Relaxed structures from a DFT study of these cases:
- a regular C-C bond near the interface of SiO2 on the polar faces of 4H-SiC (model 4)
- a regular C-C bond with added H near the interface of SiO2 on the polar faces of 4H-SiC (model 4)

They can include metastable forms and reference structures, such as a clean host or a free molecule. Learned potentials proposed many of the starting structures, and made any amorphous part.

A periodic cell (C92H9O62Si118, net moment 1 μB), relaxed in r2SCAN:
281
Lattice="11.0972 0 0 -0.4268 11.089 0 -0.2095 -0.4619 25.8273" pbc="T T T"
C 8.878 4.12 0.643
C 10.207 9.213 0.552
C 1.637 0.393 0.707
C 9.729 1.123 0.716
C 6.705 1.917 0.689
C 0.754 3.33 0.709
C 7.17 9.959 0.69
C 4.173 10.668 0.739
C 3.76 2.577 0.825
C 5.914 4.716 0.805
C 2.937 5.537 0.775
C -0.053 6.28 0.76
C 8.037 7.034 0.788
C 5.064 7.739 0.827
C 2.175 8.563 0.764
Si 6.308 0.152 1.255
Si 0.342 1.609 1.342
Si 8.443 2.373 1.298
Si 10.585 4.571 1.339
Si 1.67 6.791 1.303
Si 9.76 7.522 1.308
Si 0.796 9.749 1.309
Si 8.913 10.459 1.257
Si 3.341 0.844 1.372
Si 2.47 3.82 1.352
Si 7.62 5.306 1.368
Si 4.636 6.009 1.359
Si 6.763 8.238 1.388
Si 5.437 3.059 1.513
Si 3.833 8.974 1.513
C 6.341 0.135 3.195
C 0.353 1.605 3.231
C 8.461 2.356 3.211
C 10.592 4.565 3.233
C 1.651 6.798 3.217
C 9.754 7.531 3.216
C 0.785 9.732 3.212
C 8.903 10.468 3.182
C 3.345 0.853 3.262
C 5.467 3.067 3.347
C 2.48 3.82 3.252
C 7.615 5.301 3.259
C 4.646 6.024 3.262
C 6.766 8.262 3.269
C 3.8 8.994 3.346
Si 9.74 1.111 3.84
Si -0.064 6.299 3.845
Si 10.174 9.246 3.848
Si 7.193 9.994 3.848
Si 1.632 0.369 3.863
Si 6.77 1.84 3.884
Si 3.749 2.581 3.907
Si 0.771 3.333 3.865
Si 8.893 4.07 3.871
Si 5.915 4.806 3.908
Si 2.921 5.551 3.861
Si 8.053 7.032 3.873
Si 5.075 7.751 3.913
Si 2.065 8.507 3.881
Si 4.219 10.735 3.893
C 9.738 1.114 5.741
C 0.77 3.333 5.748
C 2.916 5.557 5.747
C -0.072 6.296 5.739
C 10.171 9.254 5.742
C 7.189 9.998 5.749
C 1.633 0.375 5.751
C 6.768 1.849 5.773
C 3.761 2.589 5.78
C 8.891 4.068 5.76
C 5.913 4.812 5.782
C 8.044 7.032 5.76
C 5.061 7.768 5.784
C 2.059 8.516 5.763
C 4.212 10.738 5.775
Si 11.021 -0.11 6.382
Si 8.041 0.624 6.408
Si 5.059 1.365 6.413
Si 2.048 2.106 6.386
Si 10.165 2.836 6.393
Si 7.191 3.575 6.41
Si 4.195 4.323 6.384
Si 1.205 5.06 6.37
Si 9.32 5.794 6.385
Si 6.335 6.539 6.405
Si 3.344 7.281 6.389
Si 0.351 8.021 6.385
Si 8.465 8.762 6.384
Si 5.488 9.502 6.405
Si 2.497 10.243 6.392
C 11.022 -0.101 8.278
C 8.035 0.63 8.312
C 5.057 1.368 8.309
C 2.045 2.118 8.267
C 10.161 2.836 8.297
C 7.187 3.581 8.309
C 4.195 4.323 8.261
C 1.203 5.062 8.255
C 9.312 5.794 8.279
C 6.321 6.547 8.286
C 3.343 7.285 8.275
C 0.351 8.025 8.28
C 8.46 8.765 8.281
C 5.486 9.51 8.306
C 2.5 10.25 8.286
Si 1.64 0.398 8.893
Si 9.738 1.111 8.943
Si 3.755 2.601 8.878
Si 0.767 3.35 8.907
Si 8.896 4.073 8.938
Si 5.896 4.82 8.899
Si 2.914 5.55 8.873
Si -0.074 6.287 8.885
Si 8.026 7.032 8.893
Si 5.044 7.787 8.917
Si 2.068 8.521 8.897
Si 10.167 9.267 8.897
Si 7.194 9.997 8.943
Si 4.205 10.734 8.947
Si 6.759 1.864 8.959
C 3.739 2.601 10.734
C 2.911 5.544 10.739
C 1.649 0.412 10.763
C 0.755 3.362 10.801
C 8.896 4.076 10.85
C 5.882 4.827 10.772
C -0.072 6.288 10.759
C 8.019 7.029 10.762
C 5.037 7.799 10.812
C 2.07 8.525 10.776
C 10.175 9.271 10.778
C 7.198 10.001 10.847
C 9.733 1.106 10.853
C 6.749 1.879 10.877
C 4.209 10.737 10.863
Si 9.742 7.529 11.332
Si 3.356 0.912 11.433
Si 0.358 1.626 11.412
Si 5.398 3.116 11.406
Si 2.479 3.822 11.394
Si 7.582 5.299 11.411
Si 4.595 6.066 11.386
Si 1.644 6.781 11.351
Si 6.759 8.268 11.432
Si 0.798 9.78 11.369
Si 6.354 0.147 11.513
Si 8.47 2.354 11.513
Si 10.598 4.603 11.495
Si 3.748 9.015 11.494
Si 8.905 10.457 11.517
C 5.024 3.26 13.224
C 1.667 6.745 13.193
C 9.732 7.522 13.151
C 0.841 9.832 13.216
C 3.409 1.09 13.349
C 0.386 1.625 13.27
C 2.525 3.735 13.293
C 7.526 5.262 13.297
C 4.545 6.126 13.255
C 6.771 8.226 13.324
C 6.401 0.086 13.419
C 8.562 2.339 13.439
C 10.608 4.636 13.509
C 3.726 9.046 13.479
C 8.929 10.41 13.553
C 3.661 2.698 13.742
Si 8.085 7 13.822
Si 1.702 0.449 13.879
H 5.8 2.61 13.889
Si 5.732 4.872 13.868
Si 2.888 5.512 13.858
Si -0.017 6.502 13.943
Si 5.059 7.764 13.939
Si 1.892 8.462 13.944
Si 10.346 9.114 13.946
Si 9.862 1.084 14.009
Si 0.808 3.321 13.972
Si 8.838 4.117 14.036
Si 4.213 10.823 14.013
Si 7.16 9.883 14.08
Si 7.064 1.631 14.264
H 3.697 2.709 14.836
C 0.371 8.03 15.165
O 8.425 6.963 15.434
O 1.583 0.499 15.535
O 5.617 4.924 15.507
O 2.801 5.451 15.49
O 10.137 1.151 15.639
O 0.865 3.051 15.619
O 5.332 7.524 15.554
O 8.569 4.339 15.661
O 6.779 9.792 15.709
O 4.303 10.711 15.661
O 7.43 1.608 15.849
Si 0.518 1.553 16.197
H 0.356 8.087 16.247
Si 8.432 5.738 16.502
Si 5.579 6.223 16.507
Si 5.477 10.152 16.649
Si 2.913 5.434 17.098
O 7.014 6.028 17.294
Si 6.895 1.694 17.361
O 9.759 5.731 17.419
O 5.679 2.754 17.494
O 4.276 6.269 17.478
O 1.443 5.965 17.557
O 6.309 0.24 17.678
O 0.57 1.485 17.79
O 3.335 4.018 17.777
O 4.885 9.115 17.775
Si -0.024 6.168 18.241
O 8.109 1.922 18.393
O -0.294 7.744 18.546
Si 4.604 3.347 18.555
O -0.549 10.37 19.14
Si 0.295 0.862 19.254
Si 4.619 9.564 19.328
O 3.872 2.223 19.416
O 3.971 -0.324 19.451
O 5.528 4.234 19.581
O 0.017 5.234 19.584
Si 0.018 8.928 19.606
O 1.617 8.99 19.764
O 10.21 1.739 19.948
Si 8.593 1.931 19.942
O 5.986 9.975 20.035
O 1.668 0.928 20.1
Si 3.283 0.942 20.161
O 2.245 6.448 20.241
O 4.059 8.32 20.217
O 8.016 3.357 20.503
Si 2.549 7.996 20.636
Si 6.496 3.865 20.845
Si 1.074 5.443 20.775
O 8.01 0.729 20.865
O 8.274 9.239 20.942
O -0.503 8.445 21.065
Si 7.089 10.306 21.125
O 1.808 4.139 21.407
O 5.83 2.593 21.578
O 3.7 1.068 21.732
O 8.583 6.719 21.722
O 6.533 5.138 21.841
Si 9.178 8.222 21.793
O 0.398 6.161 22.06
O 2.155 8.195 22.213
Si 4.6 2.155 22.506
O 6.562 10.032 22.629
Si 7.483 6.086 22.737
O 3.804 3.5 22.93
Si 2.457 4.356 22.898
Si 1.402 7.01 23.045
O 2.628 5.936 23.305
O 6.628 7.349 23.375
O 9.205 8.532 23.398
Si 6.241 8.911 23.751
O 5.216 1.536 23.879
O 8.221 5.159 23.882
O 4.634 9.017 23.958
O 2.967 -0.342 24.139
O 0.976 1.424 24.105
O 7.659 2.536 24.053
O 10.125 3.266 24.089
O 1.494 3.907 24.089
O -0.016 10.048 24.069
O 0.344 7.457 24.189
Si 10.381 8.668 24.516
Si 8.651 3.726 24.578
Si 1.467 0.001 24.677
Si 0.471 2.844 24.69
Si 6.273 2.273 24.862
Si 3.462 9.627 24.876
O 7.041 9.428 25.065
O 5.739 3.834 25.213
O 2.449 8.332 25.203
H 9.524 0.672 25.444
H 2.764 5.086 25.512
H -0.267 5.801 25.492
H 7.785 6.576 25.524
H 3.617 2.129 25.558
H 4.796 7.283 25.562

A periodic cell (C92H9O62Si118, net moment 1 μB), relaxed in r2SCAN:
281
Lattice="11.0972 0 0 -0.4268 11.089 0 -0.2095 -0.4619 25.8273" pbc="T T T"
C 8.885 4.119 0.643
C 10.215 9.212 0.552
C 1.646 0.392 0.709
C 9.739 1.122 0.716
C 6.713 1.916 0.687
C 0.763 3.328 0.71
C 7.176 9.963 0.68
C 4.181 10.664 0.74
C 3.769 2.574 0.828
C 5.922 4.715 0.809
C 2.947 5.532 0.777
C -0.042 6.277 0.759
C 8.047 7.03 0.787
C 5.071 7.735 0.824
C 2.183 8.559 0.764
Si 6.316 0.151 1.254
Si 0.352 1.606 1.343
Si 8.452 2.371 1.296
Si 10.595 4.567 1.34
Si 1.681 6.786 1.304
Si 9.771 7.519 1.306
Si 0.805 9.746 1.31
Si 8.921 10.457 1.254
Si 3.35 0.841 1.375
Si 2.48 3.816 1.355
Si 7.628 5.303 1.37
Si 4.645 6.005 1.362
Si 6.771 8.237 1.379
Si 5.446 3.056 1.515
Si 3.842 8.97 1.513
C 6.35 0.128 3.194
C 0.366 1.598 3.233
C 8.472 2.349 3.21
C 10.605 4.557 3.235
C 1.664 6.79 3.22
C 9.767 7.523 3.215
C 0.797 9.726 3.214
C 8.913 10.461 3.179
C 3.356 0.847 3.265
C 5.478 3.06 3.349
C 2.492 3.813 3.255
C 7.626 5.294 3.261
C 4.657 6.018 3.264
C 6.777 8.256 3.263
C 3.811 8.987 3.347
Si 9.752 1.104 3.837
Si -0.051 6.291 3.846
Si 10.185 9.239 3.846
Si 7.203 9.985 3.844
Si 1.645 0.363 3.866
Si 6.781 1.833 3.884
Si 3.761 2.574 3.911
Si 0.785 3.324 3.869
Si 8.905 4.062 3.87
Si 5.926 4.799 3.91
Si 2.934 5.542 3.866
Si 8.063 7.025 3.87
Si 5.086 7.744 3.914
Si 2.078 8.498 3.883
Si 4.23 10.727 3.895
C 9.753 1.103 5.736
C -0.056 6.284 5.74
C 10.184 9.243 5.739
C 7.199 9.985 5.743
C 1.648 0.367 5.756
C 6.78 1.838 5.773
C 3.777 2.579 5.786
C 0.789 3.32 5.756
C 8.907 4.057 5.758
C 5.926 4.801 5.785
C 2.931 5.542 5.754
C 8.057 7.021 5.758
C 5.074 7.756 5.787
C 2.073 8.502 5.766
C 4.223 10.726 5.778
Si 8.056 0.609 6.397
Si 5.07 1.353 6.417
Si 2.07 2.096 6.401
Si 10.182 2.824 6.392
Si 7.207 3.565 6.406
Si 4.211 4.308 6.396
Si 1.221 5.047 6.377
Si 9.335 5.785 6.382
Si 6.349 6.527 6.406
Si 3.358 7.265 6.396
Si 0.364 8.009 6.384
Si 8.477 8.752 6.378
Si 5.499 9.489 6.407
Si 2.509 10.229 6.395
Si 10.608 10.968 6.378
C -0.059 -0.114 8.27
C 8.054 0.609 8.292
C 5.073 1.35 8.315
C 2.078 2.105 8.292
C 10.181 2.822 8.295
C 7.208 3.567 8.301
C 4.217 4.303 8.28
C 1.221 5.045 8.265
C 9.329 5.784 8.275
C 6.337 6.531 8.288
C 3.356 7.261 8.286
C 0.363 8.01 8.279
C 8.471 8.754 8.272
C 5.494 9.491 8.311
C 2.509 10.229 8.288
Si 1.652 0.38 8.895
Si 9.752 1.095 8.93
Si 6.785 1.842 8.935
Si 3.793 2.586 8.924
Si 0.787 3.332 8.917
Si 8.915 4.062 8.928
Si 5.921 4.802 8.907
Si 2.931 5.524 8.894
Si -0.057 6.272 8.887
Si 8.043 7.024 8.886
Si 5.057 7.764 8.925
Si 2.079 8.499 8.9
Si 10.177 9.255 8.889
Si 7.204 9.983 8.935
Si 4.209 10.715 8.949
C 1.654 0.391 10.763
C 9.744 1.088 10.833
C 6.796 1.843 10.822
C 3.811 2.585 10.818
C 0.78 3.334 10.811
C 8.92 4.07 10.833
C 5.922 4.805 10.782
C 2.931 5.503 10.768
C -0.052 6.273 10.762
C 8.038 7.03 10.753
C 5.049 7.766 10.822
C 2.078 8.493 10.781
C 10.179 9.261 10.765
C 7.199 9.986 10.839
C 4.202 10.713 10.865
Si 9.761 7.521 11.326
Si 0.354 1.599 11.412
Si 5.532 3.083 11.445
Si 2.503 3.773 11.433
Si 7.623 5.311 11.409
Si 4.625 6.023 11.405
Si 1.665 6.746 11.37
Si 6.769 8.258 11.433
Si 0.799 9.751 11.358
Si 6.348 0.134 11.487
Si 3.346 0.885 11.452
Si 8.498 2.346 11.484
Si 10.619 4.586 11.49
Si 3.755 8.981 11.494
Si 8.905 10.446 11.511
C 9.762 7.521 13.141
C 1.706 6.678 13.217
C 0.812 9.761 13.199
C 0.329 1.589 13.27
C 5.696 3.131 13.316
C 2.493 3.637 13.34
C 7.625 5.345 13.287
C 4.605 6.014 13.278
C 6.771 8.252 13.326
C 6.34 0.155 13.391
C 3.279 0.98 13.373
C 8.54 2.361 13.406
C 10.616 4.627 13.495
C 3.729 8.992 13.472
C 8.903 10.408 13.539
H 4.696 2.845 13.72
Si 8.123 7.051 13.824
Si 1.589 0.357 13.88
Si 5.924 4.852 13.893
Si 2.932 5.422 13.897
Si -0.001 6.48 13.941
Si 5.077 7.712 13.94
Si 1.895 8.416 13.943
Si 10.333 9.094 13.948
Si 9.781 1.089 13.999
Si 6.856 1.875 14.012
C 3.168 2.399 13.961
Si 0.751 3.286 13.975
Si 8.866 4.139 14.016
Si 4.167 10.785 13.996
Si 7.117 9.947 14.064
H 3.311 2.457 15.038
C 0.368 8.01 15.166
O 8.44 7.007 15.442
O 1.434 0.419 15.528
O 5.706 4.929 15.52
O 2.834 5.387 15.526
O 10.009 1.168 15.642
O 6.984 1.916 15.648
O 0.772 3.02 15.619
O 8.598 4.371 15.642
O 5.35 7.516 15.558
O 4.231 10.71 15.637
O 6.74 9.869 15.692
Si 0.412 1.522 16.186
H 0.371 8.059 16.248
Si 8.459 5.766 16.492
Si 5.618 6.221 16.516
Si 5.435 10.229 16.624
Si 2.903 5.485 17.134
Si 6.742 1.855 17.24
O 7.053 6.052 17.311
O 9.79 5.745 17.397
O 1.451 6.102 17.534
O 4.312 6.255 17.483
O 6.253 0.368 17.588
O 5.533 2.876 17.56
O 0.539 1.458 17.772
O 4.853 9.198 17.756
O 3.192 4.099 17.92
O 8.025 2.039 18.227
Si -0.019 6.21 18.236
O -0.351 7.764 18.579
Si 4.482 3.427 18.652
Si 0.235 0.876 19.243
O 10.496 10.383 19.156
Si 4.58 9.607 19.315
O 3.937 -0.28 19.477
O 3.783 2.266 19.483
O 0.051 5.236 19.55
Si -0.016 8.952 19.625
O 5.403 4.311 19.675
O 10.118 1.778 19.842
Si 8.5 1.975 19.793
O 1.587 9.006 19.755
O 5.969 9.971 19.998
O 1.595 0.945 20.12
Si 3.213 0.965 20.198
O 2.253 6.464 20.23
O 4.032 8.35 20.186
O 7.927 3.381 20.406
Si 2.53 8.017 20.622
O 7.939 0.761 20.726
Si 1.088 5.449 20.758
Si 6.441 3.889 20.861
O 8.268 9.283 20.94
O -0.511 8.483 21.097
Si 7.067 10.34 21.081
O 1.818 4.15 21.403
O 5.803 2.598 21.592
O 8.574 6.751 21.723
O 3.645 1.082 21.767
Si 9.159 8.259 21.801
O 6.538 5.142 21.877
O 0.398 6.171 22.034
O 2.146 8.211 22.201
Si 4.574 2.161 22.524
O 6.549 10.07 22.598
Si 7.489 6.106 22.749
Si 2.449 4.372 22.902
O 3.792 3.511 22.959
Si 1.392 7.023 23.028
O 2.619 5.953 23.299
O 6.635 7.378 23.377
O 9.188 8.561 23.408
Si 6.247 8.946 23.732
O 5.208 1.538 23.888
O 8.24 5.175 23.888
O 4.64 9.032 23.948
O 7.655 2.549 24.047
O 2.971 -0.344 24.142
O 0.999 1.435 24.108
O 10.122 3.253 24.091
O 1.472 3.932 24.085
O -0.018 10.062 24.073
O 0.334 7.468 24.172
Si 10.377 8.681 24.515
Si 8.654 3.731 24.577
Si 1.474 0.006 24.68
Si 0.474 2.848 24.691
Si 6.274 2.276 24.862
Si 3.467 9.626 24.875
O 7.04 9.468 25.051
O 5.744 3.837 25.217
O 2.454 8.329 25.201
H 9.536 0.671 25.443
H 2.774 5.08 25.514
H -0.254 5.798 25.492
H 7.798 6.569 25.523
H 3.625 2.124 25.562
H 4.801 7.279 25.558

A periodic cell (C92H9O62Si118, charge -1), relaxed in r2SCAN:
281
Lattice="11.0972 0 0 -0.4268 11.089 0 -0.2095 -0.4619 25.8273" pbc="T T T"
C 10.214 9.213 0.548
C 8.885 4.12 0.636
C 1.647 0.392 0.704
C 9.739 1.121 0.713
C 6.712 1.915 0.678
C 0.762 3.328 0.705
C 7.178 9.959 0.684
C 4.182 10.664 0.736
C 3.769 2.573 0.823
C 5.922 4.713 0.803
C 2.948 5.532 0.772
C -0.042 6.278 0.755
C 8.047 7.03 0.783
C 5.073 7.735 0.821
C 2.185 8.559 0.759
Si 6.317 0.15 1.254
Si 0.352 1.607 1.342
Si 8.451 2.37 1.293
Si 10.594 4.568 1.338
Si 1.682 6.786 1.302
Si 9.771 7.519 1.306
Si 0.806 9.746 1.307
Si 8.921 10.457 1.258
Si 3.351 0.84 1.374
Si 2.481 3.816 1.353
Si 7.628 5.303 1.368
Si 4.646 6.005 1.36
Si 6.773 8.235 1.383
Si 5.446 3.054 1.512
Si 3.844 8.97 1.512
C 6.353 0.128 3.191
C 0.366 1.598 3.228
C 8.473 2.349 3.205
C 2.493 3.812 3.25
C 10.604 4.557 3.23
C 1.665 6.79 3.214
C 9.767 7.525 3.212
C 0.798 9.726 3.208
C 8.915 10.461 3.178
C 3.358 0.846 3.261
C 5.48 3.059 3.343
C 7.626 5.294 3.256
C 4.659 6.017 3.259
C 6.779 8.255 3.263
C 3.813 8.986 3.343
Si 9.753 1.103 3.84
Si -0.051 6.292 3.846
Si 10.187 9.239 3.849
Si 7.206 9.985 3.848
Si 1.645 0.363 3.867
Si 6.782 1.832 3.887
Si 3.762 2.573 3.912
Si 0.786 3.325 3.869
Si 8.905 4.062 3.871
Si 5.927 4.798 3.911
Si 2.935 5.542 3.865
Si 8.065 7.024 3.874
Si 5.089 7.742 3.915
Si 2.078 8.499 3.882
Si 4.233 10.727 3.896
C 9.755 1.102 5.735
C 0.788 3.321 5.749
C 2.933 5.544 5.747
C -0.056 6.285 5.734
C 10.187 9.244 5.739
C 7.205 9.984 5.743
C 1.65 0.367 5.75
C 6.782 1.836 5.772
C 3.778 2.578 5.78
C 8.905 4.057 5.754
C 5.927 4.798 5.781
C 8.058 7.019 5.758
C 5.079 7.754 5.782
C 2.074 8.505 5.758
C 4.228 10.726 5.773
Si 8.059 0.609 6.406
Si 5.072 1.354 6.423
Si 2.07 2.097 6.402
Si 10.18 2.824 6.394
Si 7.206 3.563 6.413
Si 4.211 4.307 6.399
Si 1.22 5.049 6.376
Si 9.336 5.783 6.386
Si 6.35 6.521 6.413
Si 3.36 7.269 6.391
Si 0.367 8.01 6.386
Si 8.482 8.749 6.386
Si 5.504 9.487 6.408
Si 2.512 10.232 6.395
Si 10.613 10.969 6.386
C -0.05 -0.112 8.278
C 8.058 0.608 8.3
C 5.073 1.352 8.314
C 2.075 2.108 8.282
C 10.176 2.822 8.286
C 7.206 3.561 8.306
C 4.213 4.303 8.274
C 1.22 5.049 8.253
C 9.33 5.78 8.272
C 6.338 6.517 8.294
C 3.359 7.273 8.268
C 0.367 8.011 8.275
C 8.481 8.746 8.277
C 5.505 9.486 8.302
C 2.516 10.237 8.28
Si 1.667 0.389 8.909
Si 9.759 1.099 8.942
Si 3.783 2.589 8.934
Si 0.782 3.335 8.914
Si 8.914 4.06 8.939
Si 5.912 4.784 8.926
Si 2.931 5.538 8.883
Si -0.057 6.272 8.892
Si 8.045 7.012 8.898
Si 5.062 7.76 8.923
Si 2.084 8.509 8.896
Si 10.188 9.255 8.902
Si 7.214 9.976 8.939
Si 4.221 10.712 8.947
Si 6.782 1.839 8.953
C 2.931 5.538 10.727
C 1.682 0.406 10.779
C 9.759 1.093 10.843
C 6.787 1.835 10.843
C 3.776 2.596 10.811
C 0.765 3.343 10.779
C 8.912 4.069 10.836
C 5.902 4.771 10.808
C -0.056 6.277 10.759
C 8.037 7.008 10.762
C 5.06 7.757 10.809
C 2.082 8.514 10.764
C 10.197 9.263 10.776
C 7.222 9.972 10.835
C 4.227 10.703 10.845
Si 9.761 7.52 11.336
Si 0.382 1.626 11.418
Si 7.597 5.282 11.428
Si 4.61 6.014 11.399
Si 1.661 6.771 11.356
Si 6.777 8.245 11.431
Si 0.823 9.777 11.378
Si 6.37 0.107 11.486
Si 3.396 0.89 11.472
Si 8.498 2.346 11.49
Si 5.466 3.038 11.484
Si 2.462 3.841 11.457
Si 10.618 4.591 11.508
Si 3.765 8.967 11.478
Si 8.925 10.45 11.516
C 2.278 3.999 13.21
C 1.652 6.829 13.185
C 9.732 7.546 13.151
C 0.854 9.867 13.222
C 0.385 1.651 13.274
C 7.523 5.273 13.308
C 4.573 6 13.265
C 6.778 8.23 13.321
C 6.394 0.086 13.389
C 3.515 0.904 13.389
C 8.533 2.353 13.408
C 5.458 2.922 13.404
C 3.755 8.919 13.44
C 10.542 4.662 13.507
C 8.939 10.426 13.539
Si 2.837 5.546 13.838
Si 8.092 7.007 13.821
Si 1.727 0.482 13.887
Si 0.783 3.391 13.941
Si 5.774 4.732 13.911
Si -0.018 6.52 13.931
Si 5.087 7.664 13.918
Si 1.888 8.486 13.943
Si 10.356 9.138 13.94
Si 9.833 1.114 13.995
Si 6.851 1.818 14.004
Si 8.823 4.131 14.025
Si 4.242 10.64 13.966
C 4.222 2.161 14.096
Si 7.173 9.913 14.062
H 3.448 2.903 14.265
H 4.55 1.831 15.088
C 0.366 8.057 15.169
O 8.424 6.967 15.438
O 1.565 0.552 15.537
O 5.609 4.877 15.545
O 2.784 5.543 15.49
O 5.366 7.491 15.545
O 10.087 1.191 15.636
O 7.027 1.863 15.643
O 0.81 3.108 15.604
O 4.286 10.533 15.615
O 8.559 4.334 15.663
O 6.827 9.822 15.703
Si 0.483 1.61 16.164
H 0.337 8.115 16.25
Si 8.428 5.735 16.492
Si 5.58 6.195 16.509
Si 5.498 10.139 16.614
Si 2.882 5.502 17.086
Si 6.76 1.797 17.225
O 7.016 6.016 17.301
O 9.752 5.736 17.416
O 4.282 6.273 17.488
O 6.264 0.311 17.564
O 5.553 2.814 17.558
O 1.428 6.075 17.56
O 0.57 1.514 17.762
O 3.215 4.087 17.821
O 4.93 9.14 17.789
O 8.034 1.981 18.227
Si -0.046 6.206 18.23
Si 4.48 3.418 18.595
O -0.364 7.768 18.569
O 10.505 10.4 19.116
Si 0.251 0.895 19.209
Si 4.588 9.614 19.311
O 3.932 -0.272 19.416
O 3.756 2.29 19.46
O 5.399 4.306 19.629
O 0.016 5.256 19.567
Si -0.021 8.965 19.598
O 1.581 9.012 19.745
O 10.134 1.785 19.831
Si 8.514 1.966 19.785
O 5.933 10.037 20.047
O 1.598 0.938 20.11
Si 3.217 0.967 20.16
O 2.243 6.473 20.239
O 4.026 8.373 20.203
O 7.926 3.38 20.372
Si 2.522 8.028 20.619
O 7.978 0.768 20.757
Si 6.438 3.894 20.816
Si 1.068 5.466 20.756
O 8.237 9.265 20.93
O 10.575 8.512 21.076
Si 7.069 10.357 21.1
O 1.79 4.161 21.398
O 5.806 2.61 21.567
O 3.668 1.072 21.729
O 8.587 6.749 21.715
O 6.543 5.149 21.834
Si 9.157 8.263 21.787
O 0.385 6.189 22.038
O 2.137 8.223 22.201
Si 4.577 2.164 22.493
O 6.573 10.085 22.624
Si 7.489 6.103 22.725
O 3.782 3.509 22.926
Si 2.44 4.373 22.888
Si 1.389 7.032 23.027
O 2.613 5.955 23.289
O 6.636 7.377 23.354
O 9.192 8.565 23.395
Si 6.254 8.943 23.733
O 5.208 1.55 23.864
O 8.229 5.168 23.869
O 4.645 9.035 23.945
O 7.655 2.546 24.042
O 2.972 -0.344 24.137
O 0.998 1.435 24.104
O 10.123 3.257 24.085
O 1.476 3.929 24.081
O -0.019 10.065 24.07
O 0.334 7.474 24.176
Si 10.374 8.685 24.511
Si 8.652 3.731 24.57
Si 1.475 0.007 24.677
Si 0.475 2.849 24.689
Si 6.27 2.277 24.852
Si 3.47 9.627 24.873
O 7.048 9.443 25.057
O 5.741 3.838 25.209
O 2.458 8.329 25.195
H 9.537 0.668 25.44
H 2.775 5.079 25.509
H -0.255 5.799 25.488
H 7.797 6.571 25.519
H 3.624 2.123 25.556
H 4.807 7.279 25.556
